Relaxed structures from a DFT study of a Si vacancy near the interface of HfO2 on Si(001)

They can include metastable forms and reference structures, such as a clean host or a free molecule. Learned potentials proposed many of the starting structures, and made any amorphous part.

A periodic cell (H4Hf39O90Si103, charge -1, net moment 1 μB), relaxed in r2SCAN:
236
Lattice="10.8885 0 0 0 10.8885 0 -0.3885 -0.5417 31.6355" pbc="T T T"
O 1.205 4.124 0.248
O 1.334 9.332 0.153
Si 7.634 8.354 0.381
Si 0.172 10.469 0.412
Si 5.345 10.682 0.432
Si 2.418 3.049 0.537
Si 7.451 3.157 0.731
Si 5.835 4.954 0.731
Si -0.004 5.161 0.661
Si 2.394 8.201 0.693
Si 1.252 1.293 1.692
Si 9.329 9.456 1.687
Si 6.542 1.308 1.832
Si 9.317 3.996 1.929
Si 3.982 4.08 1.928
Si 6.707 6.77 1.905
Si 3.931 9.473 1.895
Si 1.152 6.721 1.976
Si 8.022 -0.043 3.114
Si 2.564 -0.006 3.197
Si 10.742 2.581 3.162
Si 5.296 8.1 3.245
Si 10.636 8.129 3.204
Si 5.229 2.63 3.282
Si 2.602 5.418 3.283
Si 8.067 5.445 3.305
Si 1.211 3.992 4.55
Si 1.166 9.494 4.536
Si 6.683 9.493 4.543
Si 3.896 1.294 4.645
Si 9.369 1.276 4.554
Si 6.64 4.032 4.58
Si 3.928 6.776 4.641
Si 9.401 6.78 4.668
Si 5.315 -0.063 5.942
Si 10.715 -0.063 5.945
Si 8.021 2.664 5.922
Si 10.781 5.378 5.949
Si 2.536 8.143 5.941
Si 2.549 2.674 5.977
Si 5.288 5.384 5.971
Si 8.008 8.145 5.964
Si 1.186 1.304 7.311
Si 6.667 1.306 7.319
Si 9.392 4.024 7.283
Si 1.228 6.746 7.339
Si 6.656 6.765 7.304
Si 3.933 9.475 7.293
Si 9.371 9.479 7.346
Si 3.924 4.03 7.35
Si 2.584 -0.042 8.646
Si 8.043 5.404 8.631
Si 8.015 -0.051 8.717
Si 5.305 2.662 8.696
Si 10.734 2.674 8.67
Si 2.577 5.394 8.736
Si 5.277 8.102 8.66
Si 10.739 8.107 8.696
Si 6.705 4.058 10.002
Si 1.251 9.482 10.02
Si 6.604 9.463 10.046
Si 3.917 1.291 10.051
Si 9.392 1.335 10.058
Si 1.206 3.992 10.076
Si 9.382 6.728 10.054
Si 3.974 6.75 10.083
Si -0.073 -0.014 11.379
Si 5.293 -0.029 11.436
Si 8.004 2.687 11.401
Si 5.327 5.335 11.416
Si 10.739 5.359 11.434
Si 2.607 8.144 11.41
Si 7.963 8.073 11.38
Si 2.629 2.685 11.457
Si 9.363 9.508 12.591
Si 6.422 1.577 12.733
Si 1.314 6.694 12.725
Si 4.182 3.831 12.823
Si 9.36 4.024 12.836
Si 6.657 6.684 12.82
Si 1.269 1.318 12.852
Si 3.919 9.5 12.85
Si 7.978 0.146 13.767
Si 10.692 8.073 13.9
Si 2.802 5.322 14.077
Si -0.079 2.709 14.204
Si 5.249 8.05 14.152
Si 2.553 -0.06 14.323
Si 7.934 5.278 14.263
Si 6.742 9.596 15.072
Si 9.271 1.326 15.346
Si 9.476 6.707 15.353
Si 1.081 9.328 15.378
Si 6.4 3.928 15.497
Si 1.399 4.098 15.513
Si 3.973 6.682 15.682
Si 3.469 0.8 16.422
Si 8.153 8.316 16.364
Si 1.988 7.586 16.645
Si 10.361 10.546 16.562
Si 5.661 -0.058 16.709
Si 7.64 2.358 16.722
Si 0.346 5.848 16.68
Si 2.944 3.06 17.021
Si 5.282 5.167 17.116
O 9.155 9.477 17.215
O 6.691 1.085 17.31
O 7.076 7.57 17.292
O 4.128 4.038 17.75
O 2.731 0.11 17.793
O 5.283 9.754 17.948
H 8.321 2.851 17.957
O -0.165 0.238 18.094
H 2.089 8.073 18.051
O -0.06 5.413 18.202
O 2.275 2.707 18.507
O 5.802 5.758 18.603
Hf 5.99 7.909 18.913
Hf 9.118 10.245 19.27
Hf 1.104 1.329 19.431
O 7.641 8.959 19.423
Hf 3.768 10.088 19.37
O 3.91 7.961 19.525
O 10.62 2.767 19.773
O 8.013 0.908 19.894
Hf 10.102 4.815 19.916
O 8.551 6.14 19.927
O 4.242 1.18 19.954
O 5.912 3.075 20.094
Hf 3.846 3.307 20.093
Hf 6.806 4.977 20.448
O 9.983 8.759 20.355
O 2.037 10.404 20.378
O 2.433 4.722 20.52
O 8.489 3.74 20.607
O 10.447 0.356 20.698
O 5.342 9.92 20.668
Hf 6.167 1.04 20.78
O 6.42 7.17 20.775
O 2.035 2.1 21.101
O 4.778 5.179 21.063
Hf 3.314 6.747 21.105
Hf 8.244 7.854 21.195
Hf 9.23 2.002 21.339
O 0.256 5.301 21.548
Hf 0.581 9.55 21.533
O 1.451 7.71 21.587
O 7.583 9.9 21.901
O 7.334 1.955 22.231
O 3.964 3.01 22.218
Hf 1.651 3.916 22.278
O 4.218 7.973 22.305
O -0.216 2.849 22.547
O 6.879 4.964 22.51
O 9.102 6.441 22.483
O 5.15 0.601 22.652
Hf 3.108 1.046 22.677
Hf 5.66 9.233 22.746
O 3.025 5.577 22.944
O 1.228 -0.089 23.049
Hf 0.126 6.773 23.03
O 10.202 8.802 23.04
Hf 4.959 4.61 23.196
O 7.347 8 23.278
O 9.319 0.719 23.353
O 2.09 2.339 23.737
Hf 8.551 9.794 23.759
Hf 7.8 6.036 24.043
Hf 0.218 1.517 24.054
Hf 6.691 1.569 24.108
O 0.857 5.076 24.068
O 3.305 -0.261 24.404
O 5.875 3.306 24.421
O 1.619 7.774 24.352
O 6.609 10.424 24.413
O 5.693 6.05 24.512
O 4.962 8.618 24.775
O 9.932 6.665 24.881
Hf 2.607 6.06 24.975
O 3.62 4.312 25.084
O 8.529 4.443 25.233
Hf 1.682 9.589 25.282
O 0.229 2.878 25.52
O 5.066 1.373 25.613
O 0.716 0.406 25.724
O 7.946 1.551 25.735
O 8.787 9.63 25.741
Hf 10.509 4.83 25.791
O 7.641 7.059 25.868
Hf 4.754 10.305 25.888
Hf 5.668 7.297 26.118
Hf 4.377 3.067 26.38
O 3.652 6.882 26.518
O 1.4 5.707 26.571
Hf 9.403 7.791 26.596
O 0.325 8.752 26.723
O 3.035 9.538 26.783
Hf 7.804 3.302 26.869
O 5.954 4.216 26.902
O 6.207 9.23 27.063
Hf 7.989 -0.134 27.347
Hf 0.484 1.842 27.343
O 2.51 2.719 27.327
O 9.785 3.405 27.356
O 9.883 6.013 27.54
O 9.818 0.522 27.843
O 4.493 0.321 27.968
O 7.092 1.701 28.026
O 6.118 6.75 28.131
Hf 2.358 6.692 28.163
O 8.898 8.927 28.24
O 1.436 0.246 28.519
O 3.691 5.285 28.676
Hf -0.073 9.752 28.697
O 4.74 2.96 28.764
O 7.834 4.323 28.758
Hf 5.868 4.903 28.901
Hf 3.121 9.96 28.851
Hf 10.106 4.636 29.041
O 1.624 8.493 28.998
O 0.54 2.976 29.075
O 6.925 -0.441 29.217
Hf 2.518 3.617 29.159
O 1.216 5.372 29.199
O 4.321 8.403 29.204
Hf 6.322 8.485 29.215
Hf 5.631 1.181 29.299
O 7.471 7.34 30.478
O 10.238 10.265 30.526
O 4.398 -0.077 30.634
O 2.786 2.403 30.726
O 5.364 4.859 30.807
H 7.253 2.285 30.876
O 9.784 5.11 30.928
H 2.657 6.993 31.161
O 6.059 8.98 31.548

A periodic cell (H4Hf39O90Si103, charge +2), relaxed in r2SCAN:
236
Lattice="10.8885 0 0 0 10.8885 0 -0.3885 -0.5417 31.6355" pbc="T T T"
O 1.26 4.151 0.248
O 1.375 9.357 0.158
Si 7.672 8.36 0.385
Si 0.201 10.479 0.433
Si 5.385 10.691 0.444
Si 2.455 3.055 0.543
Si 7.494 3.167 0.718
Si 5.868 4.955 0.737
Si 0.038 5.17 0.67
Si 2.429 8.214 0.683
Si 1.289 1.304 1.693
Si 9.368 9.455 1.696
Si 6.592 1.323 1.829
Si 9.36 3.996 1.921
Si 4.026 4.082 1.937
Si 6.746 6.774 1.901
Si 3.97 9.475 1.89
Si 1.195 6.734 1.973
Si 8.068 -0.032 3.107
Si 2.608 0.002 3.184
Si 10.784 2.588 3.154
Si 5.339 8.108 3.232
Si 10.682 8.136 3.204
Si 5.288 2.642 3.286
Si 2.646 5.432 3.274
Si 8.116 5.451 3.287
Si 9.419 1.282 4.544
Si 1.256 4 4.53
Si 1.216 9.504 4.525
Si 6.727 9.501 4.524
Si 3.95 1.296 4.624
Si 6.705 4.051 4.58
Si 3.975 6.789 4.629
Si 9.444 6.778 4.651
Si 5.361 -0.059 5.92
Si 10.769 -0.051 5.928
Si 2.608 2.683 5.94
Si 8.088 2.675 5.916
Si -0.062 5.381 5.926
Si 2.586 8.156 5.927
Si 8.052 8.15 5.932
Si 5.345 5.41 5.954
Si 1.266 1.309 7.276
Si 6.713 1.317 7.282
Si 3.982 4.041 7.304
Si 9.47 4.026 7.285
Si 1.269 6.751 7.302
Si 6.703 6.797 7.296
Si 3.982 9.49 7.282
Si 9.415 9.48 7.302
Si 2.639 -0.03 8.639
Si 8.09 5.414 8.594
Si -0.104 8.119 8.647
Si 8.061 -0.045 8.656
Si -0.028 2.68 8.652
Si 5.348 2.671 8.651
Si 2.636 5.401 8.675
Si 5.325 8.142 8.666
Si 6.742 4.062 9.949
Si 3.974 1.325 10.04
Si 9.497 1.297 9.951
Si 9.428 6.742 9.994
Si 3.983 6.769 10.033
Si 1.292 9.479 9.981
Si 6.653 9.531 10.043
Si 1.345 4.005 10.075
Si 8.177 2.717 11.226
Si -0.032 -0.037 11.34
Si -0.055 5.391 11.337
Si 5.36 5.373 11.34
Si 8.008 8.098 11.307
Si 2.63 8.153 11.384
Si 5.312 0.034 11.462
Si 2.724 2.66 11.529
Si 6.785 1.516 12.63
Si 9.434 9.443 12.552
Si 9.474 4.039 12.674
Si 1.304 6.725 12.702
Si 6.665 6.731 12.704
Si 1.261 1.3 12.837
Si 3.907 9.527 12.826
Si 4.203 4.019 12.902
Si 8.118 0.024 13.787
Si 10.601 7.953 13.919
Si 7.874 5.158 13.972
Si -0.116 2.704 14.145
Si 2.685 5.35 14.095
Si 5.279 8.085 14.077
Si 6.212 3.267 14.199
Si 2.46 -0.131 14.294
Si 6.724 9.598 15.072
Si 9.212 1.384 15.348
Si 9.297 6.585 15.366
Si 0.943 9.308 15.351
Si 1.299 4.066 15.502
Si 3.832 6.83 15.541
Si 7.203 2.397 16.241
Si 3.333 0.712 16.374
Si 8.048 8.281 16.42
Si 5.53 -0.073 16.644
Si 10.265 10.567 16.593
Si 0.223 5.79 16.69
Si 1.831 7.587 16.671
Si 2.821 2.958 16.964
O 6.471 1.205 17.13
H 7.443 3.539 17.174
Si 4.784 5.438 17.231
O 9.095 9.454 17.209
O 4.128 3.97 17.338
O 6.945 7.572 17.347
O 2.65 0.044 17.76
O 5.225 9.782 17.903
O -0.201 0.226 18.101
H 2.033 8.023 18.075
O -0.127 5.356 18.211
O 2.316 2.701 18.512
O 5.561 5.791 18.566
Hf 5.936 8.018 19.035
Hf 9.128 10.225 19.309
O 7.669 8.928 19.433
Hf 3.702 10.082 19.363
Hf 1.08 1.345 19.478
O 3.835 7.94 19.525
O 10.601 2.757 19.781
O 7.992 0.888 19.851
O 4.243 1.114 19.945
O 8.495 6.093 19.932
Hf 10.061 4.796 19.969
O 5.89 3.041 20.098
Hf 3.85 3.228 20.28
O 1.978 10.384 20.345
O 9.98 8.726 20.383
Hf 6.788 4.928 20.539
O 5.387 9.798 20.519
O 8.467 3.701 20.644
O 2.433 4.679 20.555
O 10.423 0.343 20.715
Hf 6.157 0.927 20.779
O 6.398 7.132 20.797
O 2.05 2.074 21.131
O 4.768 5.128 21.122
Hf 3.277 6.717 21.149
Hf 8.236 7.835 21.227
Hf 9.188 1.957 21.384
O 0.242 5.297 21.567
O 1.441 7.691 21.617
Hf 0.574 9.528 21.562
O 7.548 9.887 21.893
O 7.275 1.884 22.228
O 4.003 2.931 22.306
Hf 1.597 3.907 22.325
O 4.186 7.973 22.304
O 6.886 4.927 22.546
O 9.087 6.419 22.492
O 5.081 0.432 22.594
O -0.253 2.83 22.552
Hf 3.071 0.995 22.801
Hf 5.64 9.193 22.793
O 1.211 -0.071 23.032
O 3.007 5.548 22.973
Hf 0.107 6.768 23.073
O 10.181 8.792 23.052
Hf 4.957 4.592 23.276
O 7.354 7.996 23.294
O 9.281 0.716 23.353
O 2.04 2.354 23.772
Hf 8.532 9.78 23.787
Hf 0.18 1.505 24.096
O 0.833 5.062 24.088
Hf 7.804 6.027 24.085
Hf 6.718 1.561 24.159
O 1.601 7.761 24.384
O 6.606 10.423 24.424
O 3.248 -0.247 24.485
O 5.927 3.311 24.458
O 5.691 6.066 24.518
O 4.945 8.633 24.782
O 9.91 6.662 24.902
Hf 2.592 6.042 25.012
O 3.64 4.302 25.117
O 8.524 4.44 25.253
Hf 1.654 9.547 25.381
O 0.204 2.864 25.548
O 5.059 1.374 25.601
O 0.678 0.377 25.736
O 7.974 1.557 25.742
Hf 10.496 4.819 25.827
O 8.795 9.626 25.755
O 7.624 7.06 25.888
Hf 4.738 10.311 25.931
Hf 5.653 7.307 26.147
Hf 4.374 3.052 26.44
O 3.64 6.879 26.531
O 1.388 5.696 26.593
Hf 9.378 7.781 26.639
O 0.317 8.718 26.778
O 3.038 9.511 26.837
Hf 7.791 3.316 26.9
O 5.945 4.236 26.917
O 6.197 9.236 27.067
Hf 7.989 -0.127 27.366
Hf 0.475 1.836 27.382
O 2.496 2.723 27.35
O 9.776 3.404 27.383
O 9.867 6.007 27.56
O 9.809 0.518 27.876
O 4.472 0.337 27.982
O 7.065 1.704 28.01
O 6.115 6.766 28.144
Hf 2.342 6.694 28.192
O 8.875 8.929 28.264
O 1.426 0.238 28.533
O 3.679 5.296 28.7
Hf -0.08 9.751 28.741
O 4.732 2.972 28.757
O 7.822 4.326 28.777
Hf 5.857 4.921 28.916
Hf 3.124 9.958 28.906
O 1.627 8.498 29.037
O 0.531 2.973 29.103
Hf 10.095 4.635 29.07
O 6.919 -0.421 29.22
Hf 2.506 3.625 29.185
O 1.2 5.377 29.215
O 4.344 8.424 29.238
Hf 6.345 8.496 29.238
Hf 5.62 1.193 29.314
O 7.498 7.34 30.483
O 10.235 10.274 30.557
O 4.417 -0.066 30.655
O 2.817 2.395 30.731
O 5.362 4.861 30.818
H 7.289 2.293 30.864
O 9.796 5.119 30.954
H 2.685 7.004 31.15
O 6.104 8.995 31.557

A periodic cell (H4Hf39O90Si103, charge +2), relaxed in r2SCAN:
236
Lattice="10.8885 0 0 0 10.8885 0 -0.3885 -0.5417 31.6355" pbc="T T T"
O 1.357 9.33 0.172
O 1.227 4.124 0.265
Si 7.656 8.351 0.383
Si 0.189 10.459 0.429
Si 5.376 10.688 0.444
Si 2.435 3.041 0.536
Si 7.479 3.148 0.738
Si 5.856 4.939 0.734
Si 0.013 5.154 0.671
Si 2.417 8.193 0.693
Si 1.275 1.285 1.693
Si 9.354 9.438 1.696
Si 6.572 1.306 1.853
Si 9.339 3.984 1.939
Si 4.007 4.064 1.931
Si 6.73 6.759 1.9
Si 3.958 9.463 1.893
Si 1.178 6.712 1.979
Si 8.052 10.828 3.116
Si 2.588 -0.016 3.19
Si 10.766 2.565 3.159
Si 5.321 8.087 3.236
Si 10.662 8.117 3.208
Si 5.252 2.626 3.295
Si 2.627 5.404 3.278
Si 8.089 5.438 3.301
Si 9.403 1.253 4.548
Si 1.237 3.974 4.537
Si 1.193 9.486 4.529
Si 6.712 9.471 4.535
Si 3.916 1.278 4.642
Si 6.67 4.032 4.585
Si 3.958 6.762 4.63
Si 9.424 6.767 4.663
Si 5.344 -0.081 5.92
Si 10.746 -0.08 5.949
Si 8.05 2.639 5.902
Si 10.804 5.355 5.928
Si 2.567 8.13 5.922
Si 2.566 2.656 5.973
Si 5.318 5.387 5.974
Si 8.035 8.129 5.965
Si 1.217 1.282 7.32
Si 6.693 1.284 7.291
Si 3.955 4.012 7.325
Si 9.422 3.994 7.255
Si 1.248 6.734 7.298
Si 6.688 6.762 7.322
Si 3.966 9.461 7.268
Si 9.39 9.47 7.342
Si 2.638 -0.071 8.64
Si 8.072 5.348 8.611
Si 8.028 -0.052 8.711
Si 5.332 2.635 8.666
Si 10.741 2.645 8.668
Si 2.607 5.383 8.688
Si 5.319 8.135 8.67
Si 10.766 8.085 8.664
Si 3.983 1.27 10.046
Si 1.224 4.006 10.018
Si 6.728 3.996 9.988
Si 9.408 6.686 9.991
Si 3.97 6.768 10.02
Si 1.28 9.457 9.977
Si 9.38 1.324 10.069
Si 6.626 9.514 10.091
Si -0.052 -0.045 11.317
Si 5.38 5.356 11.33
Si 7.979 8.012 11.3
Si 2.589 2.595 11.393
Si -0.103 5.36 11.401
Si 2.631 8.131 11.391
Si 8.037 2.7 11.474
Si 5.294 0.002 11.565
Si 9.476 9.342 12.455
Si 3.895 4.098 12.572
Si 1.341 6.684 12.702
Si 1.247 1.273 12.819
Si 9.429 4.051 12.815
Si 6.655 6.688 12.765
Si 3.891 9.48 12.864
Si 6.648 1.467 12.958
Si 8.177 -0.145 13.733
Si -0.13 8.062 13.914
Si -0.065 2.69 14.149
Si 5.234 8.003 14.097
Si 2.736 5.318 14.168
Si 8.071 5.423 14.168
Si 2.506 -0.082 14.294
Si 6.739 9.482 15.031
Si 9.317 1.247 15.217
Si 9.521 6.783 15.374
Si 1.056 9.348 15.409
Si 7.127 2.086 15.465
Si 1.332 4.04 15.544
Si 3.959 6.714 15.659
Si 7.082 4.347 16.008
Si 3.357 0.725 16.379
Si 8.113 8.299 16.436
Si 5.517 -0.15 16.553
Si 10.318 10.557 16.613
O 6.464 1.208 16.708
Si 0.329 5.829 16.707
Si 1.968 7.584 16.652
Si 2.901 2.99 17.015
H 8.162 4.363 17.055
Si 5.202 5.24 17.135
O 9.096 9.505 17.22
O 7.027 7.529 17.326
O 4.154 3.984 17.467
O 2.66 0.04 17.741
O 5.294 9.805 17.903
O -0.2 0.253 18.113
H 2.122 8.024 18.059
O -0.08 5.419 18.217
O 2.31 2.696 18.522
O 5.654 5.789 18.615
Hf 5.954 7.957 18.997
Hf 9.105 10.251 19.317
O 7.659 8.933 19.414
Hf 3.734 10.099 19.356
Hf 1.076 1.359 19.487
O 3.87 7.967 19.518
O 7.97 0.92 19.833
O 10.605 2.785 19.778
O 4.248 1.149 19.915
O 8.509 6.13 19.926
Hf 10.069 4.829 19.954
O 5.892 3.069 20.091
Hf 3.846 3.268 20.231
O 1.996 10.395 20.332
O 9.983 8.751 20.372
O 2.425 4.702 20.547
Hf 6.782 4.962 20.499
O 8.467 3.732 20.615
O 5.379 9.849 20.56
O 10.414 0.367 20.718
Hf 6.148 0.98 20.779
O 6.4 7.169 20.805
O 2.048 2.089 21.13
O 4.765 5.156 21.112
Hf 3.289 6.737 21.134
Hf 8.245 7.855 21.22
Hf 9.19 1.995 21.371
Hf 0.582 9.543 21.546
O 0.239 5.311 21.562
O 1.444 7.706 21.606
O 7.583 9.9 21.877
O 7.287 1.921 22.221
O 3.994 2.961 22.275
Hf 1.606 3.924 22.314
O 4.186 7.994 22.299
O -0.252 2.848 22.547
O 6.881 4.953 22.529
O 9.09 6.439 22.488
O 5.097 0.487 22.611
Hf 3.077 1.024 22.788
Hf 5.651 9.213 22.759
O 1.215 -0.051 23.018
O 3.008 5.568 22.963
O 10.193 8.81 23.045
Hf 0.111 6.784 23.064
Hf 4.959 4.605 23.252
O 7.353 8.013 23.288
O 9.276 0.737 23.36
O 2.047 2.371 23.768
Hf 8.539 9.794 23.78
Hf 0.182 1.516 24.081
Hf 6.714 1.569 24.141
O 0.835 5.075 24.081
Hf 7.797 6.039 24.068
O 5.916 3.317 24.444
O 1.602 7.774 24.379
O 6.61 10.43 24.408
O 3.245 -0.234 24.477
O 5.685 6.074 24.512
O 4.944 8.643 24.771
O 9.911 6.673 24.896
Hf 2.593 6.051 24.999
O 3.633 4.31 25.104
O 8.519 4.45 25.244
Hf 1.655 9.559 25.368
O 0.2 2.872 25.539
O 5.062 1.38 25.598
O 0.673 0.386 25.727
O 7.96 1.559 25.746
Hf 10.491 4.827 25.814
O 8.794 9.633 25.752
O 7.62 7.065 25.881
Hf 4.738 10.317 25.913
Hf 5.647 7.315 26.131
Hf 4.367 3.059 26.419
O 3.636 6.884 26.529
O 1.385 5.699 26.584
Hf 9.372 7.786 26.628
O 0.315 8.727 26.776
O 3.038 9.515 26.828
Hf 7.785 3.32 26.887
O 5.936 4.237 26.913
O 6.197 9.245 27.062
O 2.49 2.726 27.338
Hf 7.983 -0.118 27.358
Hf 0.468 1.84 27.369
O 9.769 3.408 27.376
O 9.864 6.011 27.554
O 9.806 0.521 27.872
O 4.469 0.341 27.976
O 7.066 1.714 28.017
O 6.106 6.769 28.135
Hf 2.326 6.692 28.178
O 8.868 8.93 28.26
O 1.422 0.241 28.527
O 3.669 5.304 28.701
Hf -0.083 9.752 28.725
O 4.72 2.976 28.754
O 7.815 4.334 28.77
Hf 5.849 4.924 28.906
Hf 3.12 9.959 28.887
O 1.629 8.497 29.034
O 0.525 2.976 29.094
Hf 10.085 4.635 29.06
O 6.915 -0.416 29.219
Hf 2.501 3.626 29.171
O 1.191 5.376 29.213
Hf 6.351 8.499 29.221
Hf 5.614 1.197 29.304
O 4.356 8.445 29.251
O 7.485 7.334 30.485
O 10.234 10.257 30.554
O 4.418 -0.051 30.668
O 2.795 2.396 30.726
O 5.36 4.843 30.817
H 7.292 2.266 30.892
O 9.778 5.1 30.954
H 2.677 6.982 31.164
O 6.1 8.996 31.571

A periodic cell (H4Hf39O90Si103, charge +2), relaxed in r2SCAN:
236
Lattice="10.8885 0 0 0 10.8885 0 -0.3885 -0.5417 31.6355" pbc="T T T"
O 1.34 9.335 0.165
O 1.222 4.129 0.256
Si 7.647 8.353 0.385
Si 0.178 10.468 0.43
Si 5.361 10.684 0.44
Si 2.428 3.045 0.536
Si 7.466 3.155 0.729
Si 5.845 4.946 0.734
Si 0.007 5.158 0.668
Si 2.403 8.199 0.687
Si 1.265 1.292 1.693
Si 9.34 9.449 1.695
Si 6.557 1.311 1.836
Si 9.33 3.988 1.929
Si 3.997 4.07 1.929
Si 6.719 6.764 1.902
Si 3.944 9.467 1.889
Si 1.167 6.719 1.975
Si 8.034 -0.046 3.108
Si 2.578 -0.011 3.188
Si 10.754 2.573 3.155
Si 5.309 8.094 3.233
Si 10.65 8.124 3.201
Si 5.244 2.628 3.287
Si 2.617 5.411 3.272
Si 8.082 5.44 3.297
Si 9.383 1.268 4.543
Si 1.226 3.984 4.532
Si 1.182 9.489 4.523
Si 6.695 9.487 4.526
Si 3.908 1.284 4.636
Si 6.661 4.032 4.577
Si 3.945 6.767 4.625
Si 9.415 6.773 4.656
Si 5.326 -0.077 5.923
Si 10.727 -0.071 5.928
Si 8.044 2.659 5.91
Si 10.799 5.37 5.925
Si 2.551 8.131 5.918
Si 8.022 8.143 5.944
Si 2.556 2.664 5.961
Si 5.307 5.388 5.96
Si 1.192 1.292 7.293
Si 6.683 1.294 7.287
Si 3.942 4.021 7.316
Si 9.421 4.022 7.265
Si 1.241 6.737 7.309
Si 6.675 6.775 7.293
Si 3.944 9.458 7.269
Si 9.385 9.47 7.325
Si 2.581 -0.074 8.611
Si 8.075 5.412 8.601
Si 8.026 -0.056 8.69
Si 5.32 2.647 8.654
Si 10.752 2.668 8.661
Si 2.6 5.386 8.695
Si 5.295 8.111 8.655
Si 10.754 8.096 8.668
Si 6.729 4.053 9.935
Si 3.927 1.261 9.983
Si 9.396 1.321 10.031
Si 1.244 3.996 10.045
Si 3.976 6.744 10.044
Si 9.411 6.726 10.035
Si 1.253 9.457 9.998
Si 6.629 9.478 10.043
Si -0.073 -0.023 11.346
Si 5.367 5.328 11.349
Si 5.258 -0.03 11.428
Si 2.634 2.61 11.405
Si 8.024 2.717 11.366
Si -0.105 5.358 11.408
Si 2.62 8.124 11.388
Si 7.978 8.067 11.366
Si 9.372 9.51 12.565
Si 6.408 1.625 12.673
Si 4.191 3.809 12.693
Si 1.352 6.67 12.712
Si 1.279 1.274 12.821
Si 9.415 4.009 12.789
Si 6.653 6.675 12.778
Si 3.909 9.479 12.835
Si 7.912 0.142 13.79
Si -0.153 8.102 13.902
Si -0.035 2.705 14.149
Si 2.837 5.228 14.1
Si 5.248 8.02 14.107
Si 8.089 5.385 14.161
Si 2.552 -0.087 14.3
Si 6.745 9.515 15.066
Si 9.435 1.203 15.272
Si 9.543 6.764 15.358
Si 1.133 9.294 15.402
Si 1.387 4.044 15.525
Si 3.987 6.662 15.626
Si 7.151 4.398 16.109
Si 7.568 2.117 16.221
Si 3.422 0.738 16.39
Si 8.139 8.275 16.422
Si 5.576 -0.161 16.641
Si 2.018 7.526 16.641
Si 10.411 10.45 16.628
Si 0.355 5.809 16.694
O 6.624 1.102 17.049
Si 2.913 2.981 17.019
H 8.226 4.617 17.146
Si 5.202 5.234 17.155
O 9.152 9.448 17.226
O 7.031 7.528 17.309
O 4.172 3.969 17.485
O 2.719 0.023 17.733
O 5.278 9.743 17.927
H 2.181 7.983 18.041
O -0.166 0.221 18.109
O -0.074 5.389 18.199
O 2.321 2.68 18.524
O 5.658 5.788 18.63
Hf 5.964 7.937 19
Hf 9.12 10.238 19.316
O 7.667 8.928 19.41
Hf 3.738 10.079 19.375
Hf 1.086 1.357 19.497
O 3.88 7.95 19.537
O 7.987 0.915 19.831
O 10.61 2.776 19.772
O 4.265 1.135 19.922
O 8.52 6.125 19.925
Hf 10.08 4.826 19.951
O 5.909 3.063 20.086
Hf 3.863 3.256 20.241
O 1.992 10.384 20.323
O 9.992 8.744 20.374
O 2.439 4.689 20.55
Hf 6.795 4.955 20.515
O 8.48 3.726 20.614
O 5.385 9.838 20.577
O 10.421 0.36 20.718
Hf 6.162 0.96 20.787
O 6.414 7.161 20.815
O 2.062 2.08 21.135
O 4.777 5.146 21.123
Hf 3.298 6.726 21.146
Hf 8.254 7.854 21.227
Hf 9.199 1.987 21.376
O 0.25 5.309 21.559
O 1.453 7.702 21.612
Hf 0.59 9.538 21.553
O 7.592 9.899 21.877
O 7.297 1.915 22.224
O 4.011 2.951 22.282
Hf 1.615 3.92 22.317
O 4.196 7.98 22.312
O -0.241 2.843 22.544
O 6.894 4.943 22.539
O 9.098 6.435 22.489
O 5.11 0.481 22.62
Hf 3.09 1.021 22.803
Hf 5.659 9.205 22.769
O 1.226 -0.05 23.013
O 3.014 5.556 22.97
O 10.199 8.805 23.047
Hf 0.118 6.779 23.068
Hf 4.968 4.6 23.263
O 7.364 8.012 23.291
O 9.289 0.734 23.359
O 2.056 2.372 23.773
Hf 8.547 9.793 23.786
Hf 0.192 1.514 24.085
Hf 6.718 1.565 24.145
O 0.839 5.07 24.083
Hf 7.808 6.037 24.076
O 1.608 7.768 24.382
O 6.621 10.424 24.413
O 3.25 -0.24 24.481
O 5.931 3.315 24.451
O 5.696 6.073 24.514
O 4.951 8.642 24.777
O 9.917 6.67 24.898
Hf 2.598 6.045 25.007
O 3.645 4.307 25.113
O 8.526 4.447 25.247
Hf 1.659 9.551 25.378
O 0.207 2.869 25.541
O 5.062 1.377 25.596
O 0.679 0.381 25.727
O 7.965 1.554 25.746
Hf 10.498 4.824 25.819
O 8.802 9.631 25.755
O 7.627 7.065 25.885
Hf 4.741 10.314 25.922
Hf 5.654 7.313 26.137
Hf 4.372 3.054 26.431
O 3.642 6.884 26.529
O 1.391 5.697 26.589
Hf 9.38 7.784 26.634
O 0.321 8.722 26.778
O 3.041 9.513 26.832
Hf 7.789 3.316 26.89
O 5.942 4.233 26.917
O 6.201 9.242 27.066
O 2.494 2.723 27.343
Hf 7.987 -0.124 27.364
Hf 0.472 1.837 27.373
O 9.774 3.406 27.376
O 9.87 6.008 27.556
O 9.81 0.52 27.873
O 4.473 0.339 27.978
O 7.067 1.708 28.016
O 6.113 6.766 28.138
Hf 2.34 6.696 28.187
O 8.876 8.929 28.263
O 1.425 0.24 28.528
O 3.677 5.299 28.697
Hf -0.081 9.752 28.735
O 4.727 2.972 28.758
O 7.821 4.328 28.771
Hf 5.857 4.921 28.91
Hf 3.122 9.961 28.897
O 1.628 8.5 29.039
O 0.529 2.975 29.094
Hf 10.092 4.634 29.062
O 6.916 -0.422 29.223
Hf 2.504 3.626 29.176
O 1.199 5.377 29.215
O 4.342 8.426 29.236
Hf 6.34 8.495 29.229
Hf 5.619 1.193 29.309
O 7.48 7.335 30.486
O 10.227 10.272 30.554
O 4.404 -0.066 30.654
O 2.794 2.396 30.728
O 5.354 4.854 30.816
H 7.272 2.279 30.878
O 9.777 5.109 30.949
H 2.664 6.99 31.157
O 6.083 8.99 31.561
